Relaxed structures from a DFT study of EtOH adsorbed on a free sheet of graphene

They can include metastable forms and reference structures, such as a clean host or a free molecule. Learned potentials proposed many of the starting structures, and made any amorphous part.

A slab (C52H6O), relaxed in r2SCAN+rVV10 with the first atom held:
59
Lattice="12.2736 0 0 -6.1368 10.6293 0 0 0 21" pbc="T T F"
C 0 0 5.001
C 2.455 0 5.008
C 4.909 0 5.009
C 7.364 0 5.011
C 9.819 0 5.009
C 0 1.417 5.007
C 2.454 1.417 5.008
C 4.91 1.416 5
C 7.364 1.417 5.003
C 9.819 1.417 5.009
C -1.228 2.126 5.011
C 1.227 2.126 5.01
C 3.682 2.125 5.005
C 6.137 2.125 4.995
C 8.591 2.126 5.006
C -1.227 3.543 5.017
C 1.227 3.543 5.016
C 3.681 3.543 5.009
C 6.137 3.542 4.996
C 8.592 3.543 5.009
C -2.455 4.252 5.017
C 0 4.252 5.02
C 2.454 4.252 5.017
C 4.91 4.252 5.004
C 7.365 4.252 5.003
C -2.455 5.669 5.02
C 0 5.669 5.023
C 2.454 5.669 5.019
C 4.909 5.67 5.009
C 7.364 5.669 5.008
C -3.682 6.378 5.016
C -1.228 6.378 5.023
C 1.227 6.378 5.023
C 3.682 6.378 5.015
C 6.137 6.378 5.008
C -3.682 7.795 5.016
C -1.227 7.795 5.021
C 1.227 7.795 5.021
C 3.682 7.795 5.015
C 6.137 7.795 5.009
C -4.909 8.504 5.01
C -2.455 8.504 5.017
C 0 8.504 5.02
C 2.454 8.504 5.017
C 4.909 8.504 5.009
C -4.909 9.921 5.005
C -2.455 9.921 5.012
C 0 9.921 5.014
C 2.455 9.921 5.013
C 4.909 9.921 5.006
H 4.835 2.937 7.437
H 7.175 2.727 7.606
H 6.131 5.026 7.662
O 5.199 2.523 8.227
C 6.511 3.041 8.423
C 6.528 4.55 8.563
H 7.548 4.914 8.709
H 6.873 2.565 9.336
H 5.919 4.866 9.411

A slab (C52H6O), relaxed in r2SCAN+rVV10 with the first atom held:
59
Lattice="12.2736 0 0 -6.1368 10.6293 0 0 0 21" pbc="T T F"
C 0 0 5.001
C 2.455 0.001 5.018
C 4.91 0.001 5.025
C 7.365 0.001 5.018
C 9.818 0.001 5.001
C 0 1.419 4.999
C 2.455 1.418 5.017
C 4.91 1.418 5.024
C 7.364 1.418 5.016
C 9.818 1.418 4.995
C -1.228 2.127 4.994
C 1.228 2.127 5.008
C 3.682 2.127 5.022
C 6.137 2.127 5.022
C 8.591 2.127 5.007
C -1.227 3.545 5.002
C 1.228 3.545 5.011
C 3.682 3.544 5.023
C 6.137 3.544 5.024
C 8.591 3.544 5.012
C -2.455 4.253 5.011
C 0 4.253 5.009
C 2.455 4.253 5.02
C 4.91 4.253 5.026
C 7.364 4.253 5.021
C -2.455 5.67 5.021
C 0 5.67 5.019
C 2.455 5.67 5.023
C 4.91 5.67 5.025
C 7.364 5.67 5.024
C -3.682 6.379 5.024
C -1.227 6.379 5.023
C 1.228 6.379 5.023
C 3.682 6.379 5.024
C 6.137 6.379 5.024
C -3.682 7.796 5.024
C -1.227 7.796 5.026
C 1.228 7.796 5.024
C 3.682 7.796 5.02
C 6.137 7.796 5.019
C -4.909 8.504 5.019
C -2.455 8.504 5.025
C 0 8.505 5.026
C 2.455 8.505 5.02
C 4.909 8.504 5.014
C -4.909 9.921 5.013
C -2.454 9.922 5.024
C 0 9.922 5.024
C 2.455 9.922 5.013
C 4.909 9.921 5.003
H 11.432 0.837 7.428
H 9.863 2.606 7.61
H 0.065 3.088 7.683
O 10.842 0.864 8.189
C 10.501 2.227 8.42
C -0.553 3.111 8.585
H -0.847 4.149 8.758
H 9.901 2.223 9.332
H 0.056 2.776 9.425

A slab (C52H6O), relaxed in r2SCAN+rVV10 with the first atom held:
59
Lattice="12.2736 0 0 -6.1368 10.6293 0 0 0 21" pbc="T T F"
C 0 0 5.001
C 2.455 -0.001 4.999
C 4.909 -0.001 5.005
C 7.364 -0.001 5.008
C 9.819 -0.001 5.007
C 0 1.417 4.99
C 2.454 1.417 4.99
C 4.909 1.417 5.001
C 7.364 1.417 5.007
C 9.819 1.417 5.004
C -1.227 2.126 4.995
C 1.227 2.126 4.985
C 3.682 2.125 4.993
C 6.137 2.125 5.005
C 8.591 2.126 5.006
C -1.226 3.543 4.996
C 1.227 3.542 4.988
C 3.682 3.542 4.993
C 6.137 3.542 5.004
C 8.592 3.543 5.005
C -2.454 4.251 5.002
C 0 4.251 4.993
C 2.454 4.251 4.992
C 4.909 4.251 5.001
C 7.364 4.251 5.006
C -2.454 5.668 5.005
C 0 5.667 5
C 2.454 5.668 5
C 4.909 5.668 5.004
C 7.364 5.668 5.007
C -3.682 6.377 5.008
C -1.227 6.377 5.005
C 1.227 6.376 5.002
C 3.682 6.377 5.004
C 6.137 6.377 5.007
C -3.682 7.794 5.008
C -1.227 7.794 5.007
C 1.227 7.794 5.007
C 3.682 7.794 5.008
C 6.137 7.794 5.008
C -4.909 8.503 5.008
C -2.455 8.503 5.007
C 0 8.502 5.008
C 2.454 8.502 5.008
C 4.909 8.502 5.009
C -4.909 9.92 5.002
C -2.455 9.92 5.005
C 0 9.92 5.008
C 2.455 9.92 5.009
C 4.909 9.92 5.007
H 1.088 0.885 7.597
H 2.572 2.902 7.635
H -0.819 2.143 7.923
O 0.012 2.604 8.069
C 1.01 1.637 8.393
C 2.321 2.367 8.553
H 3.126 1.664 8.774
H 0.748 1.114 9.322
H 2.258 3.093 9.364

A slab (C52H6O), relaxed in r2SCAN+rVV10 with the first atom held:
59
Lattice="12.2736 0 0 -6.1368 10.6293 0 0 0 21" pbc="T T F"
C 0 0 5.001
C 2.455 0 4.997
C 4.91 0 4.991
C 7.364 0 4.992
C 9.819 0 4.996
C 0 1.417 4.996
C 2.455 1.417 4.996
C 4.91 1.417 4.992
C 7.365 1.417 4.989
C 9.819 1.417 4.991
C -1.227 2.127 4.99
C 1.227 2.126 4.994
C 3.682 2.126 4.993
C 6.137 2.126 4.989
C 8.592 2.126 4.986
C -1.227 3.544 4.979
C 1.227 3.543 4.988
C 3.682 3.543 4.991
C 6.137 3.543 4.986
C 8.593 3.543 4.977
C -2.454 4.252 4.971
C 0 4.252 4.978
C 2.454 4.252 4.989
C 4.909 4.251 4.989
C 7.364 4.251 4.978
C -2.453 5.668 4.966
C 0 5.668 4.972
C 2.454 5.669 4.987
C 4.909 5.669 4.99
C 7.365 5.669 4.978
C -3.681 6.377 4.973
C -1.226 6.377 4.967
C 1.227 6.377 4.981
C 3.682 6.377 4.991
C 6.137 6.377 4.988
C -3.682 7.794 4.983
C -1.227 7.793 4.976
C 1.227 7.794 4.985
C 3.682 7.794 4.993
C 6.137 7.794 4.993
C -4.909 8.503 4.993
C -2.454 8.503 4.984
C 0 8.503 4.984
C 2.455 8.503 4.992
C 4.909 8.503 4.997
C -4.909 9.92 4.998
C -2.454 9.92 4.992
C 0 9.92 4.989
C 2.455 9.92 4.993
C 4.91 9.92 4.999
H 8.521 4.889 7.582
H -2.304 6.94 7.598
O -1.134 5.355 7.999
C -2.228 6.186 8.383
C 8.747 5.416 8.51
H -1.055 4.652 8.65
H 7.918 6.091 8.735
H 8.806 4.679 9.316
H -1.998 6.711 9.32
